Relaxed crystal structures

Cs2V2HF5 (Ama2), relaxed in r2SCAN+U:
{"group": "Ama2", "cell": {"a": 9.975, "b": 10.729, "c": 6.174}, "sites": [["Cs", "4a", 0, 0, 0], ["Cs", "4b", 0.25, 0.3355, -0.0056], ["V", "8c", 0.1168, 0.6662, 0.0012], ["F", "4a", 0, 0, 0.4987], ["F", "8c", -0.001, 0.2495, 0.2502], ["F", "4b", 0.25, 0.8169, -0.0126], ["F", "4b", 0.25, 0.5976, 0.7675], ["H", "4b", 0.25, 0.6031, 0.1905]]}

Cs2V2HF5 (Amm2), relaxed in HSE06:
{"group": "Amm2", "cell": {"a": 5.318, "b": 6.4, "c": 11.024}, "sites": [["Cs", "2a", 0, 0, 0.667], ["Cs", "2b", 0.5, 0, 0.3383], ["V", "4c", 0.2418, 0, 0.0054], ["H", "2a", 0, 0, 0.1296], ["F", "4d", 0, 0.2133, 0.9229], ["F", "2b", 0.5, 0, 0.8633], ["F", "4e", 0.5, 0.2127, 0.0756]]}

Cs2V2ClF5 (Amm2), relaxed in r2SCAN+U:
{"group": "Amm2", "cell": {"a": 5.501, "b": 6.699, "c": 11.204}, "sites": [["Cs", "2a", 0, 0, 0.667], ["Cs", "2b", 0.5, 0, 0.3541], ["V", "4c", 0.2527, 0, -0.0046], ["Cl", "2a", 0, 0, 0.1785], ["F", "4d", 0, 0.2035, 0.9283], ["F", "2b", 0.5, 0, 0.8538], ["F", "4e", 0.5, 0.207, 0.0611]]}

Cs2V2HF5 (Amm2), relaxed in r2SCAN+U:
{"group": "Amm2", "cell": {"a": 10.014, "b": 6.166, "c": 10.732}, "sites": [["Cs", "4c", 0.2563, 0, 0], ["Cs", "2a", 0, 0, 0.3357], ["Cs", "2b", 0.5, 0, 0.6667], ["V", "4c", 0.128, 0, 0.6661], ["V", "4c", 0.3601, 0, 0.3338], ["F", "2a", 0, 0, 0.8215], ["H", "4d", 0, 0.1973, 0.6042], ["F", "4c", 0.2477, 0, 0.5012], ["F", "8f", 0.2481, 0.2522, 0.2501], ["F", "2b", 0.5, 0, 0.1888], ["F", "4e", 0.5, 0.2184, 0.4064]]}

Cs2V2HF5 (P4/mmm), relaxed in r2SCAN+U:
{"group": "P4/mmm", "cell": {"a": 4.308, "c": 8.318}, "sites": [["Cs", "1c", 0.5, 0.5, 0], ["Cs", "1d", 0.5, 0.5, 0.5], ["V", "2g", 0, 0, 0.2406], ["H", "1a", 0, 0, 0], ["F", "1b", 0, 0, 0.5], ["F", "4i", 0, 0.5, 0.2472]]}

Cs2V2HF5 (Cmcm), relaxed in r2SCAN+U:
{"group": "Cmcm", "cell": {"a": 6.206, "b": 10.669, "c": 9.977}, "sites": [["Cs", "4a", 0, 0, 0], ["Cs", "4c", 0, 0.3289, 0.25], ["V", "8f", 0, 0.6676, 0.1168], ["F", "4b", 0, 0.5, 0], ["F", "8d", 0.25, 0.25, 0], ["H", "4c", 0, 0.7944, 0.25], ["F", "8g", 0.2192, 0.5854, 0.25]]}
